Relaxed structures: amorphous Hf88Ta7La5 oxide

A learned potential made each cell by melting and quenching, and DFT then relaxed it at 0 K.

A cell of the glass, with its volume free (Hf29La2O66Ta2), relaxed in r2SCAN+rVV10:
99
Lattice="10.8515 0 0 0 10.8515 0 0 0 10.8515" pbc="T T T"
O 8.534 4.055 0.02
O 6.997 7.661 0.116
Hf 10.244 5.244 0.174
O 2.622 0.288 0.317
Hf 9.083 8.883 0.347
O 3.288 3.382 0.43
O 4.664 9.652 0.567
La 7.863 1.722 0.927
Hf 1.788 1.968 1.287
O 5.63 5.395 1.272
O 0.874 5.61 1.41
O 8.69 6.109 1.364
O 7.715 9.962 1.395
O 5.657 2.472 1.51
O 1.712 9.009 1.508
Hf 2.398 7.053 1.561
Hf 6.133 8.777 1.708
Ta 4.575 4.027 1.845
O 10.108 8.483 2.114
Hf 3.317 10.173 2.181
O 4.023 8.031 2.395
O 3.149 5.183 2.5
O 3.536 1.408 2.581
O 1.013 0.542 2.714
O 1.251 3.132 2.874
O 5.344 10.459 2.857
O 7.059 7.665 3.124
Hf 9.035 7.034 3.153
O 7.251 1.544 3.282
Ta 5.379 1.445 3.377
O 1.585 7.206 3.487
Hf 0.421 9.484 3.596
O 5.126 3.576 3.688
Hf 1.408 5.02 3.7
O 10.342 5.543 3.676
O 2.518 9.581 4.014
O 4.78 6.25 4.258
O 9.706 2.844 4.411
Hf 0.652 1.856 4.475
O 9.465 8.543 4.47
O 10.192 0.207 4.629
Hf 3.302 7.684 4.61
O 8.188 6.052 4.792
O 5.107 8.716 4.783
Hf 6.429 6.998 5.039
O 3.108 2.929 5.136
O 5.397 1.134 5.284
Hf 4.311 4.559 5.35
O 2.622 5.677 5.336
O 0.787 3.903 5.408
Hf 9.605 4.678 5.392
La 8.046 1.729 5.498
O 0.623 9.145 5.817
O 1.614 0.94 6.079
Hf 9.502 9.608 6.165
Hf 5.594 9.927 6.246
O 5.928 5.427 6.331
O 7.557 10.413 6.255
O 8.092 3.923 6.387
Hf 3.422 1.807 6.725
O 10.638 5.875 6.702
O 3.148 8.065 6.651
O 6.454 8.064 6.729
O 3.808 10.685 6.767
Hf 1.98 9.863 7.095
O 4.665 3.526 7.2
O 8.98 8.098 7.425
O 9.586 0.37 7.52
Hf 1.095 4.401 7.464
O 6.976 2.092 7.731
O 10.483 3.077 7.678
Hf 6.65 4.143 7.749
O 2.203 2.824 8.069
Hf 10.402 7.063 8.314
O 5.905 9.956 8.34
O 2.861 5.301 8.43
O 1.081 8.291 8.418
Hf 7.691 0.418 8.612
Hf 3.303 7.32 8.598
O 1.29 0.085 8.689
Hf 6.993 7.935 8.65
O 7.599 5.91 8.789
O 4.148 1.648 8.903
Hf 10.752 1.552 8.896
O 5.152 7.194 9.048
O 3.276 9.42 8.975
O 0.226 5.251 9.179
Hf 3.811 3.598 9.252
O 8.165 9.407 9.434
O 5.72 4.231 9.655
O 8.994 1.354 9.823
Hf 4.66 10.787 9.759
O 6.457 0.757 10.245
O 9.83 7.148 10.257
Hf 1.585 9.507 10.287
O 2.422 7.448 10.46
O 10.57 10.023 10.647
O 0.516 2.443 10.719
Hf 7.148 5.553 10.79

A cell of the glass, with its volume free (Hf29LaO67Ta3), relaxed in r2SCAN+rVV10:
100
Lattice="10.6559 0 0 0 10.6559 0 0 0 10.6559" pbc="T T T"
Hf 8.626 4.64 0.102
O 6.687 6.764 0.109
O 5.003 0.784 0.637
La 2.58 0.171 0.862
Hf 8.604 0.707 0.868
O 2.386 3.157 0.85
Hf 3.169 4.995 0.857
O 10.44 4.512 1.009
O 7.233 9.751 1.04
O 0.042 7.309 1.094
Hf 8.476 8.156 1.284
O 7.181 4.088 1.372
Hf 5.752 2.574 1.476
O 4.235 9.219 1.458
O 8.523 6.088 1.637
O 4.311 6.612 1.658
O 9.711 9.933 1.74
O 10.618 1.881 1.827
O 4.769 4.254 1.82
Hf 6.253 5.854 1.994
O 7.293 1.404 2.123
O 1.873 5.593 2.424
Hf 5.696 10.27 2.386
O 1.778 9.072 2.459
Hf 10.392 5.883 2.608
O 6.898 7.758 2.74
Hf 3.417 7.979 2.827
O 4.747 1.408 3.082
O 9.469 7.819 3.24
Hf 0.091 9.471 3.441
O 9.528 4.193 3.54
Ta 10.546 2.384 3.655
O 6.584 5.142 3.92
O 4.377 9.342 3.927
O 6.842 10.025 4.091
O 0.618 0.691 4.256
O 4.009 4.062 4.349
Hf 2.345 5.132 4.393
O 8.98 1.904 4.544
O 0.585 6.273 4.467
O 3.677 6.679 4.489
Hf 7.854 8.194 4.616
O 1.084 3.434 4.75
O 6.627 2.427 4.871
Hf 7.954 3.869 4.865
O 9.217 9.894 4.887
Hf 4.527 2.186 5.098
O 0.987 8.917 5.219
O 6.106 7.411 5.361
Hf 5.236 5.504 5.517
Hf 7.516 0.647 5.556
Hf 5.189 9.198 5.73
O 8.94 6.923 5.807
O 5.442 0.511 6.024
O 2.965 1.619 6.13
Hf 0.284 7.299 6.218
Hf 0.093 10.556 6.311
O 7.061 4.958 6.369
O 2.255 5.272 6.448
O 7.225 9.383 6.454
O 9.11 3.565 6.615
O 4.863 3.664 6.558
Hf 0.628 3.779 6.949
O 3.886 8.579 7.033
O 0.518 1.757 7.095
O 8.919 0.555 7.17
O 10.524 5.61 7.244
O 10.015 8.836 7.364
O 1.7 10.203 7.521
Hf 8.544 5.675 7.568
O 4.972 5.952 7.669
O 6.804 2.015 7.753
O 1.507 7.372 8.025
Hf 2.478 1.479 8.056
O 7.538 7.333 8.136
Hf 8.237 9.338 8.301
Hf 8.677 2.264 8.42
O 2.092 3.596 8.4
Hf 5.615 3.72 8.403
Hf 2.926 5.645 8.377
Ta 2.751 8.932 8.533
O 4.338 2.086 8.587
O 10.278 3.575 8.847
O 7.623 4.329 8.909
O 6.144 9.353 8.97
Hf 5.767 7.37 9.129
O 3.632 10.496 9.237
Hf 5.652 0.747 9.348
O 3.748 7.466 9.401
O 8.009 0.454 9.525
O 9.512 6.111 9.51
O 4.231 4.725 9.718
O 1.264 1.219 9.844
Ta 0.297 7.368 9.925
O 9.259 8.603 10
O 1.729 5.876 10.116
O 1.497 8.931 10.093
O 6.205 2.576 10.159
O 9.052 2.504 10.548
Hf 0.619 2.976 10.553

A cell of the glass, with its volume free (Hf29La2O66Ta2), relaxed in r2SCAN+rVV10:
99
Lattice="10.8409 0 0 0 10.8409 0 0 0 10.8409" pbc="T T T"
Hf 3.091 1.831 0.066
Hf 6.784 1.289 0.209
O 1.548 3.184 0.238
O 4.289 5.756 0.206
O 5.933 8.219 0.337
O 8.583 10.487 0.264
O 3.434 10.614 0.457
Hf 10.198 0.863 0.589
O 8.538 2.098 0.766
O 9.09 5.195 0.799
O 4.935 1.923 0.963
O 6.653 3.792 1.007
O 3.119 7.859 1.042
Hf 1.867 9.466 1.218
Hf 7.577 8.91 1.383
O 1.641 5.558 1.516
O 6.17 10.631 1.526
Hf 10.51 6.404 1.62
Hf 4.952 7.111 1.681
O 2.396 1.606 2.019
Hf 8.782 3.639 2.009
O 10.648 2.305 2.108
Ta 1.579 3.672 2.075
O 0.191 10.479 2.138
O 3.432 3.91 2.264
O 9.148 7.76 2.282
Hf 4.468 0.334 2.524
O 0.889 7.976 2.473
Hf 5.398 3.575 2.727
O 5.8 5.651 2.799
O 10.487 4.658 2.864
O 6.361 8.169 2.911
O 2.604 10.132 3.004
O 8.209 10.018 3.09
O 3.88 7.257 3.438
Hf 10.042 9.202 3.479
Hf 1.28 0.911 3.648
O 5.089 1.826 3.558
O 7.583 3.645 3.614
O 1.503 2.993 4.044
Hf 2.039 7.373 4.167
O 4.943 10.188 4.345
O 1.517 5.503 4.509
O 10.49 0.109 4.57
O 4.729 4.262 4.576
Hf 6.822 9.423 4.564
Hf 5.21 6.287 4.692
O 0.293 8.176 4.879
Hf 10.784 4.189 4.966
O 2.488 0.83 5.214
O 8.824 8.929 5.335
O 9.455 5.614 5.406
Hf 2.972 4.115 5.477
O 9.496 2.75 5.587
O 5.998 7.949 5.682
O 2.818 8.457 5.668
Hf 7.701 3.916 5.785
O 7.295 0.079 5.914
Hf 3.616 10.3 5.944
O 6.623 5.584 6.045
O 3.497 6.05 5.973
Hf 9.331 0.019 6.25
Hf 9.887 7.362 6.286
O 6.357 2.71 6.39
O 1.014 3.793 6.631
O 0.2 1.015 7.022
O 3.508 3.373 7.146
O 4.823 0.086 7.401
O 0.613 6.951 7.381
Hf 2.572 7.455 7.528
Hf 6.48 1.224 7.612
Hf 6.435 6.972 7.587
O 8.587 4.046 7.664
O 8.518 7.162 7.714
O 2.429 9.692 7.726
O 8.516 1.145 7.803
Hf 10.017 2.647 7.825
O 9.94 9.617 7.845
O 4.534 7.471 8.081
O 6.739 8.836 8.256
Hf 2.147 3.583 8.558
Hf 0.933 10.8 8.562
O 2.495 5.59 8.895
O 0.129 3.958 8.998
O 2.247 1.465 9.062
O 6.599 5.586 9.099
Hf 8.346 9.456 9.192
La 9.332 5.69 9.315
O 6.345 2.5 9.379
La 4.677 9.391 9.425
O 6.676 0.021 9.516
O 10.398 1.393 9.536
O 2.435 8.032 9.571
O 3.809 3.412 9.833
Hf 5.618 4.26 10.151
O 8.526 8.017 10.473
O 0.727 10.24 10.549
Ta 2.399 6.442 10.607
O 0.401 6.731 10.628

A cell of the glass, with its volume free (Hf29LaO67Ta3), relaxed in r2SCAN+rVV10:
100
Lattice="10.651 0 0 0 10.651 0 0 0 10.651" pbc="T T T"
O 0.599 7.42 0.007
Hf 7.043 0.981 0.179
O 9.212 9.623 0.201
Hf 2.341 0.9 0.266
O 0.998 9.94 0.477
O 6.413 5.118 0.648
Hf 2.43 8.458 0.557
O 9.563 5.649 0.715
O 2.957 2.857 0.944
Hf 4.964 3.378 0.97
O 6.679 9.86 1.031
O 7.733 7.186 1.523
O 8.532 1.197 1.622
O 5.387 1.41 1.562
O 0.748 1.503 1.609
Hf 1.053 3.448 1.666
Hf 5.644 6.939 1.788
O 4.155 8.305 1.787
Hf 8.096 4.942 1.868
O 1.35 5.482 1.887
Hf 10.577 7.02 1.911
Hf 10.101 10.537 1.932
O 3.129 10.585 2.079
O 4.368 5.156 2.25
O 1.696 7.936 2.424
O 6.719 3.379 2.46
Hf 5.256 10.24 2.451
O 9.649 3.586 2.559
O 9.54 8.634 2.602
O 9.308 6.016 3.314
O 6.24 8.422 3.283
O 6.739 5.843 3.402
Hf 8.182 2.069 3.49
Hf 2.645 5.972 3.454
O 0.796 10.223 3.489
O 6.682 0.667 3.664
O 1.655 3.715 3.687
Hf 2.597 9.426 3.728
Hf 8.067 7.684 3.781
O 9.355 0.489 4.02
Hf 5.475 4.251 4.008
O 3.441 7.622 4.186
O 4.383 2.527 4.3
Hf 10.428 4.515 4.441
O 4.39 10.24 4.441
O 0.98 6.313 4.562
O 3.846 5.045 4.828
O 9.26 2.991 4.975
O 6.764 3.147 5.069
O 9.63 8.516 5.171
Hf 5.718 1.108 5.348
Ta 10.497 10.121 5.268
Hf 2.743 3.128 5.54
O 7.368 7.481 5.659
O 1.68 9.54 5.681
La 5.013 7.97 5.796
O 1.739 1.47 5.978
O 9.393 5.39 6.043
O 1.114 4.257 6.09
O 6.447 9.922 6.346
O 7.525 1.426 6.511
Hf 1.07 6.184 6.645
O 4.296 1.507 6.743
Hf 8.175 3.554 6.657
O 2.9 6.815 6.779
O 9.718 10.547 7.04
O 3.622 4.03 7.239
Hf 8.408 6.831 7.231
Hf 2.586 0.185 7.309
O 7.119 5.307 7.267
O 4.059 9.506 7.395
O 9.716 2.552 7.576
Ta 7.704 10.516 7.593
O 10.361 6.99 7.917
O 6.588 3.138 8.019
O 5.22 7.096 8.027
Hf 4.591 2.68 8.378
Hf 3.618 5.839 8.4
O 8.536 8.855 8.387
O 1.428 9.663 8.426
O 1.62 5.407 8.592
O 9.099 4.546 8.729
O 2.992 1.476 8.987
Hf 4.725 8.767 9.129
O 6.428 10.119 9.143
O 8.467 0.942 9.223
Hf 10.352 10.048 9.17
Hf 7.014 4.732 9.318
O 7.956 6.628 9.333
Ta 9.65 2.656 9.401
O 4.707 4.463 9.608
Hf 10.578 5.768 9.593
O 0.35 1.24 9.669
O 3.272 7.339 9.783
O 5.585 2.2 10.076
O 3.545 9.938 10.295
O 0.341 3.757 10.373
Hf 7.686 8.349 10.42
O 8.045 3.199 10.517
O 5.796 7.708 10.551
